Relaxed surfaces of Ge5S5P12 (Pm)

Miller indices refer to the conventional cell with roughly a = 4.3 Å, b = 19.6 Å, c = 10.9 Å, beta = 90.3°. A slab's termination, or an adsorbate's site, needn't be the most stable one. Unless it was free, the lattice is the bulk crystal's, which may come from another functional.

A (001) slab (10 Ge, 24 P and 10 S atoms), relaxed in r2SCAN+rVV10 with the first 22 atoms held:
44
Lattice="4.4249 0 0 0 19.3486 0 0 0 21.751" pbc="T T F"
P 0.812 0 9.108
P 2.286 1.612 9.079
P 0.775 3.199 9.102
P 2.224 4.834 9.089
P 0.709 6.424 9.092
P 2.166 8.059 9.098
P 0.679 9.674 9.088
P 2.166 11.29 9.098
P 0.709 12.924 9.092
P 2.224 14.515 9.089
P 0.775 16.15 9.102
P 2.286 17.736 9.079
Ge 3.548 0 12.238
Ge 3.601 3.908 12.233
Ge 3.671 7.764 12.219
Ge 3.671 11.585 12.219
Ge 3.601 15.441 12.233
S 1.998 1.966 12.486
S 2.065 5.854 12.478
S 2.1 9.674 12.475
S 2.065 13.494 12.478
S 1.998 17.383 12.486
P 0.064 0 6.98
P 3.005 1.602 6.957
P 0.038 3.226 6.976
P 2.962 4.817 6.97
P 4.411 6.45 6.971
P 2.919 8.052 6.984
P 4.386 9.674 6.97
P 2.919 11.297 6.984
P 4.411 12.898 6.971
P 2.962 14.532 6.97
P 0.038 16.122 6.976
P 3.005 17.746 6.957
S 4.218 0 14.523
S 4.248 3.906 14.529
S 4.293 7.761 14.53
S 4.293 11.587 14.53
S 4.248 15.442 14.529
Ge 1.358 1.95 14.771
Ge 1.418 5.83 14.772
Ge 1.45 9.674 14.774
Ge 1.418 13.519 14.772
Ge 1.358 17.399 14.771
